Relaxed structures: Tl(0001) on Ti2N(111) (anti-rutile structure)

The metal film is strained to fit the substrate, and the learned potential PET-MAD placed it. DFT then relaxed the substrate's upper half and the film's two nearest planes, with the rest of the film rigid.

The strained film alone (48 Tl atoms), relaxed in r2SCAN+rVV10:
48
Lattice="-4.199 5.5568 0 -14.7076 -11.1137 0 0 0 29.1745" pbc="T T F"
Tl -5.496 -3.766 15.435
Tl -4.184 -0.48 15.449
Tl -14.02 -7.904 15.55
Tl -10.527 -7.447 15.503
Tl -16.133 -5.097 15.513
Tl -9.189 -4.25 15.528
Tl -7.563 -1.019 15.521
Tl -6.257 2.294 15.526
Tl -2.853 2.762 15.511
Tl -12.614 -4.663 15.583
Tl -11.189 -1.389 15.586
Tl -0.703 0.004 15.561
Tl -3.914 -2.468 18.149
Tl -13.72 -9.886 18.22
Tl -15.843 -7.094 18.179
Tl -12.334 -6.636 18.21
Tl -8.858 -6.163 18.211
Tl -14.449 -3.845 18.198
Tl -10.912 -3.365 18.222
Tl -7.365 -3.014 18.173
Tl -9.43 -0.179 18.171
Tl -5.992 0.297 18.212
Tl -2.533 0.795 18.172
Tl -4.619 3.561 18.23
Tl -13.992 -7.887 20.775
Tl -10.491 -7.424 20.775
Tl -16.091 -5.109 20.775
Tl -12.59 -4.646 20.775
Tl -9.089 -4.183 20.775
Tl -5.588 -3.72 20.775
Tl -11.189 -1.404 20.775
Tl -7.688 -0.941 20.775
Tl -4.187 -0.478 20.775
Tl -0.686 -0.015 20.775
Tl -6.286 2.3 20.775
Tl -2.785 2.763 20.775
Tl -13.759 -9.894 23.533
Tl -15.859 -7.115 23.533
Tl -12.358 -6.652 23.533
Tl -8.857 -6.189 23.533
Tl -14.457 -3.874 23.533
Tl -10.956 -3.411 23.533
Tl -7.455 -2.948 23.533
Tl -3.954 -2.485 23.533
Tl -9.555 -0.169 23.533
Tl -6.054 0.294 23.533
Tl -2.553 0.757 23.533
Tl -4.652 3.535 23.533

The substrate's slab alone (32 N and 64 Ti atoms), relaxed in r2SCAN+rVV10:
96
Lattice="-4.199 5.5568 0 -14.7076 -11.1137 0 0 0 29.1745" pbc="T T F"
N -13.383 -10.111 5.5
N -11.805 -4.554 5.5
N -6.029 -4.554 5.5
N -4.451 1.003 5.5
Ti -15.956 -3.347 5.558
Ti -10.179 -3.347 5.558
Ti -8.602 2.21 5.558
Ti -2.825 2.21 5.558
Ti -14.611 -8.5 5.78
Ti -16.391 -6.19 5.756
Ti -10.615 -6.19 5.756
Ti -13.034 -2.943 5.78
Ti -7.257 -2.943 5.78
Ti -9.037 -0.633 5.756
Ti -3.261 -0.633 5.756
Ti -5.68 2.614 5.78
Ti -13.442 -5.766 5.914
Ti -7.666 -5.766 5.914
Ti -6.088 -0.209 5.914
Ti -0.312 -0.209 5.914
N -16.284 -7.935 6.795
N -10.508 -7.935 6.795
N -8.931 -2.378 6.795
N -3.154 -2.378 6.795
Ti -13.322 -10.065 7.737
Ti -11.745 -4.508 7.737
Ti -5.968 -4.508 7.737
Ti -4.391 1.049 7.737
Ti -12.159 -7.396 7.915
N -13.413 -5.763 7.95
N -7.636 -5.763 7.95
Ti -14.635 -4.095 7.94
Ti -8.859 -4.095 7.94
Ti -10.582 -1.84 7.915
Ti -4.805 -1.84 7.915
N -6.059 -0.206 7.95
N -0.282 -0.206 7.95
Ti -7.281 1.461 7.94
Ti -1.505 1.461 7.94
Ti -3.228 3.717 7.915
Ti -15.063 -6.981 8.15
Ti -9.287 -6.981 8.15
Ti -7.709 -1.424 8.15
Ti -1.933 -1.424 8.15
N -12.086 -9.133 9.091
N -10.509 -3.576 9.091
N -4.732 -3.576 9.091
N -3.155 1.981 9.091
Ti -13.286 -5.765 10.008
Ti -11.709 -0.208 10.008
Ti -5.932 -0.208 10.008
Ti -4.355 5.349 10.008
Ti -13.79 -8.626 10.158
N -14.966 -6.94 10.229
N -9.19 -6.94 10.229
Ti -12.213 -3.069 10.158
Ti -6.436 -3.069 10.158
N -7.613 -1.383 10.229
N -1.836 -1.383 10.229
Ti -4.859 2.488 10.158
Ti -16.172 -5.244 10.333
Ti -10.396 -5.244 10.333
Ti -8.819 0.312 10.333
Ti -3.042 0.313 10.333
Ti -16.687 -8.098 10.402
Ti -10.911 -8.098 10.402
Ti -9.333 -2.542 10.402
Ti -3.557 -2.542 10.402
N -13.792 -10.242 11.377
N -12.214 -4.685 11.377
N -6.438 -4.685 11.377
N -4.86 0.872 11.377
Ti -15.606 -9.826 12.313
Ti -14.895 -7.018 12.278
Ti -14.028 -4.269 12.313
Ti -8.252 -4.269 12.313
Ti -13.318 -1.461 12.278
Ti -7.542 -1.461 12.278
Ti -6.675 1.288 12.313
Ti -5.964 4.096 12.278
Ti -17.594 -6.332 12.496
Ti -11.817 -6.332 12.496
Ti -10.24 -0.776 12.496
Ti -4.463 -0.776 12.496
Ti -12.544 -9.166 12.594
N -16.607 -8.084 12.612
N -10.831 -8.084 12.612
Ti -10.966 -3.609 12.594
Ti -5.19 -3.609 12.594
N -9.253 -2.527 12.612
N -3.477 -2.527 12.612
Ti -3.613 1.948 12.594
N -15.763 -5.318 12.672
N -9.987 -5.318 12.672
N -8.409 0.239 12.672
N -2.633 0.239 12.672

The strained film alone (48 Tl atoms), relaxed in r2SCAN+rVV10:
48
Lattice="-4.199 5.5568 0 -14.7076 -11.1137 0 0 0 29.1745" pbc="T T F"
Tl -13.648 -7.882 15.257
Tl -10.147 -7.42 15.257
Tl -15.748 -5.104 15.257
Tl -12.247 -4.641 15.257
Tl -8.746 -4.178 15.257
Tl -5.245 -3.715 15.257
Tl -10.845 -1.4 15.257
Tl -7.344 -0.937 15.257
Tl -3.843 -0.474 15.257
Tl -0.342 -0.01 15.257
Tl -5.942 2.305 15.257
Tl -2.442 2.768 15.257
Tl -13.368 -9.857 17.928
Tl -15.468 -7.079 17.928
Tl -11.967 -6.615 17.928
Tl -8.466 -6.152 17.928
Tl -14.066 -3.837 17.928
Tl -10.565 -3.374 17.928
Tl -7.064 -2.911 17.928
Tl -3.563 -2.448 17.928
Tl -9.164 -0.132 17.928
Tl -5.663 0.33 17.928
Tl -2.162 0.794 17.928
Tl -4.261 3.572 17.928
Tl -13.619 -7.861 20.518
Tl -10.118 -7.398 20.518
Tl -15.718 -5.083 20.518
Tl -12.217 -4.62 20.518
Tl -8.716 -4.157 20.518
Tl -5.215 -3.694 20.518
Tl -10.816 -1.378 20.518
Tl -7.315 -0.915 20.518
Tl -3.814 -0.452 20.518
Tl -0.313 0.011 20.518
Tl -5.913 2.326 20.518
Tl -2.412 2.789 20.518
Tl -13.386 -9.868 23.276
Tl -15.486 -7.089 23.276
Tl -11.985 -6.626 23.276
Tl -8.483 -6.163 23.276
Tl -14.084 -3.848 23.276
Tl -10.583 -3.385 23.276
Tl -7.082 -2.922 23.276
Tl -3.581 -2.459 23.276
Tl -9.181 -0.143 23.276
Tl -5.681 0.32 23.276
Tl -2.18 0.783 23.276
Tl -4.279 3.561 23.276
